Relaxed surfaces of LiTi3N2 (P63/mmc)

Miller indices refer to the conventional cell with roughly a = 3.0 Å, c = 18.8 Å. A slab's termination, or an adsorbate's site, needn't be the most stable one. Unless it was free, the lattice is the bulk crystal's, which may come from another functional.

A (0001) slab (2 Li, 4 N and 6 Ti atoms), relaxed in r2SCAN with the first 5 atoms held:
12
Lattice="3.0148 0 0 -1.5074 2.6109 0 0 0 31.688" pbc="T T F"
Ti 1.507 0.87 11.966
Li 0 0 14.551
Ti 1.507 0.87 17.137
N 0 1.741 18.189
Ti 0 0 19.445
Ti 0 1.741 7.358
N 1.507 0.87 8.387
Ti 0 0 9.659
N 0 1.741 10.911
N 1.507 0.87 20.7
Ti 0 1.741 21.767
Li 0 0 24.189
